Relaxed crystal structures

CaTi5Ag (P6/mmm), relaxed in r2SCAN:
{"group": "P6/mmm", "cell": {"a": 5.346, "c": 11.186}, "sites": [["Ca", "2c", "1/3", "2/3", 0], ["Ti", "2d", "1/3", "2/3", 0.5], ["Ti", "2e", 0, 0, 0.3879], ["Ti", "6i", 0.5, 0, 0.2791], ["Ag", "2e", 0, 0, 0.1341]]}

CaTi5Ag (P21/m), relaxed in r2SCAN:
{"group": "P2_1/m", "cell": {"a": 5.617, "b": 4.62, "c": 21.775, "beta": 94}, "sites": [["Ti", "2e", 0.0079, 0.25, 0.0293], ["Ti", "2e", 0.5083, 0.25, 0.0305], ["Ti", "2e", 0.2752, 0.75, 0.0913], ["Ti", "2e", 0.7744, 0.75, 0.0914], ["Ti", "2e", 0.0417, 0.25, 0.1543], ["Ti", "2e", 0.5423, 0.25, 0.1558], ["Ti", "2e", 0.0566, 0.75, 0.2086], ["Ti", "2e", 0.5586, 0.75, 0.215], ["Ti", "2e", 0.3179, 0.25, 0.2732], ["Ti", "2e", 0.8303, 0.25, 0.2736], ["Ag", "2e", 0.0898, 0.75, 0.3312], ["Ca", "2e", 0.6027, 0.75, 0.3815], ["Ca", "2e", 0.1149, 0.25, 0.4315], ["Ag", "2e", 0.6305, 0.25, 0.4885]]}

CaTi5Ag (Cmc21), relaxed in r2SCAN:
{"group": "Cmc2_1", "cell": {"a": 4.614, "b": 106.989, "c": 5.647}, "sites": [["Ti", "4a", 0, 0, 0.2495], ["Ti", "4a", 0, 0.5123, -0.0005], ["Ti", "4a", 0, 0.5123, 0.4995], ["Ti", "4a", 0, 0.0248, -0.0005], ["Ti", "4a", 0, 0.0248, 0.4995], ["Ti", "4a", 0, 0.5369, 0.2495], ["Ti", "4a", 0, 0.5369, 0.7495], ["Ti", "4a", 0, 0.0494, -0.0005], ["Ti", "4a", 0, 0.0494, 0.4995], ["Ti", "4a", 0, 0.5618, -0.0005], ["Ti", "4a", 0, 0.5618, 0.4995], ["Ti", "4a", 0, 0.0741, 0.2495], ["Ti", "4a", 0, 0.0741, 0.7494], ["Ti", "4a", 0, 0.5866, -0.0005], ["Ti", "4a", 0, 0.5866, 0.4995], ["Ti", "4a", 0, 0.0987, -0.0005], ["Ti", "4a", 0, 0.099, 0.4994], ["Ti", "4a", 0, 0.6113, 0.25], ["Ti", "4a", 0, 0.6113, 0.7489], ["Ti", "4a", 0, 0.124, 0], ["Ti", "4a", 0, 0.1243, 0.4998], ["Ti", "4a", 0, 0.6351, -0.0011], ["Ti", "4a", 0, 0.6363, 0.4987], ["Ti", "4a", 0, 0.1482, 0.2438], ["Ti", "4a", 0, 0.1481, 0.7578], ["Ag", "4a", 0, 0.66, 0.0038], ["Ca", "4a", 0, 0.67, 0.5033], ["Ca", "4a", 0, 0.1803, 0.001], ["Ag", "4a", 0, 0.1917, 0.5021], ["Ag", "4a", 0, 0.6965, 0.2332], ["Ca", "4a", 0, 0.7079, 0.7326], ["Ca", "4a", 0, 0.2176, 0.2333], ["Ag", "4a", 0, 0.229, 0.7336], ["Ag", "4a", 0, 0.7338, 0.0039], ["Ca", "4a", 0, 0.7451, 0.5041]]}

CaTi5Ag (P21/m), relaxed in r2SCAN:
{"group": "P2_1/m", "cell": {"a": 5.895, "b": 4.667, "c": 20.735, "beta": 92.98}, "sites": [["Ti", "2e", 0.1302, 0.25, 0.0203], ["Ti", "2e", 0.63, 0.25, 0.0201], ["Ti", "2e", 0.1398, 0.75, 0.103], ["Ti", "2e", 0.6391, 0.75, 0.1018], ["Ti", "2e", 0.4032, 0.25, 0.1425], ["Ti", "2e", 0.9026, 0.25, 0.1418], ["Ti", "2e", 0.4071, 0.75, 0.223], ["Ti", "2e", 0.897, 0.75, 0.2208], ["Ti", "2e", 0.1731, 0.25, 0.2608], ["Ti", "2e", 0.6785, 0.25, 0.261], ["Ag", "2e", 0.106, 0.75, 0.3378], ["Ca", "2e", 0.6117, 0.75, 0.3786], ["Ca", "2e", 0.1178, 0.25, 0.4326], ["Ag", "2e", 0.6296, 0.25, 0.4895]]}

CaTi5Ag (P1), relaxed in r2SCAN:
{"group": "P1", "cell": {"a": 5.144, "b": 5.149, "c": 18.053, "alpha": 87.28, "beta": 84.61, "gamma": 60.03}, "sites": [["Ca", "1a", 0, 0, 0], ["Ca", "1a", 0.2764, 0.3321, 0.1769], ["Ca", "1a", 0.648, 0.666, 0.0588], ["Ti", "1a", 0.0564, 0.6417, 0.8528], ["Ti", "1a", 0.0966, 0.9963, 0.7352], ["Ti", "1a", 0.1335, 0.6747, 0.6008], ["Ti", "1a", 0.1824, 0.9951, 0.4692], ["Ti", "1a", 0.2149, 0.6606, 0.3473], ["Ti", "1a", 0.4083, 0.9978, 0.854], ["Ti", "1a", 0.4274, 0.3264, 0.7263], ["Ti", "1a", 0.4624, 0.9935, 0.6006], ["Ti", "1a", 0.5127, 0.3316, 0.4713], ["Ti", "1a", 0.5543, 0.0065, 0.3471], ["Ti", "1a", 0.6999, 0.3499, 0.8525], ["Ti", "1a", 0.7571, 0.6679, 0.7278], ["Ti", "1a", 0.8154, 0.3219, 0.6009], ["Ti", "1a", 0.8441, 0.6652, 0.4701], ["Ti", "1a", 0.8921, 0.3247, 0.3477], ["Ag", "1a", 0.3396, 0.3336, 0.9846], ["Ag", "1a", 0.5943, 0.6651, 0.2264], ["Ag", "1a", 0.9326, 0.9982, 0.2105]]}

CaTi5Ag (R3m), relaxed in r2SCAN:
{"group": "R3m", "cell": {"a": 4.713, "c": 21.453}, "sites": [["Ca", "3a", 0, 0, 0], ["Ti", "3a", 0, 0, 0.1528], ["Ti", "3a", 0, 0, 0.2714], ["Ti", "3a", 0, 0, 0.4355], ["Ti", "3a", 0, 0, 0.5585], ["Ag", "3a", 0, 0, 0.7172], ["Ti", "3a", 0, 0, 0.8424]]}

CaTi5Ag (P21/m), relaxed in r2SCAN:
{"group": "P2_1/m", "cell": {"a": 5.619, "b": 4.692, "c": 20.904, "beta": 85.3}, "sites": [["Ti", "2e", -0.0095, 0.25, 0.0312], ["Ti", "2e", 0.4907, 0.25, 0.0307], ["Ti", "2e", 0.2205, 0.75, 0.0943], ["Ti", "2e", 0.7213, 0.75, 0.0948], ["Ti", "2e", -0.0481, 0.25, 0.161], ["Ti", "2e", 0.4563, 0.25, 0.161], ["Ti", "2e", -0.0741, 0.75, 0.2226], ["Ti", "2e", 0.4282, 0.75, 0.2208], ["Ti", "2e", 0.172, 0.25, 0.2789], ["Ti", "2e", 0.666, 0.25, 0.2848], ["Ca", "2e", -0.0501, 0.75, 0.3748], ["Ag", "2e", 0.4638, 0.75, 0.3503], ["Ag", "2e", 0.2728, 0.25, 0.4133], ["Ca", "2e", 0.729, 0.25, 0.487]]}

CaTi5Ag (C2/m), relaxed in r2SCAN:
{"group": "C2/m", "cell": {"a": 65.217, "b": 4.587, "c": 5.644, "beta": 94.75}, "sites": [["Ca", "4i", 0.1793, 0, 0.4176], ["Ca", "4i", 0.242, 0, 0.2415], ["Ca", "4i", 0.3036, 0, 0.0672], ["Ti", "4i", 0, 0, 0.25], ["Ti", "4i", 0.0409, 0, 0.039], ["Ti", "4i", 0.0409, 0, 0.5393], ["Ti", "4i", 0.0815, 0, 0.0792], ["Ti", "4i", 0.0815, 0, 0.577], ["Ti", "4i", 0.1211, 0, 0.866], ["Ti", "4i", 0.1225, 0, 0.3674], ["Ti", "4i", 0.3557, 0, 0.3636], ["Ti", "4i", 0.3557, 0, 0.8627], ["Ti", "4i", 0.397, 0, 0.4021], ["Ti", "4i", 0.3969, 0, 0.9004], ["Ti", "4i", 0.4388, 0, 0.1914], ["Ti", "4i", 0.4388, 0, 0.6914], ["Ti", "4i", 0.4796, 0, 0.4804], ["Ti", "4i", 0.4796, 0, 0.9805], ["Ag", "4i", 0.1622, 0, 0.9015], ["Ag", "4i", 0.2233, 0, 0.7239], ["Ag", "4i", 0.2849, 0, 0.5519]]}
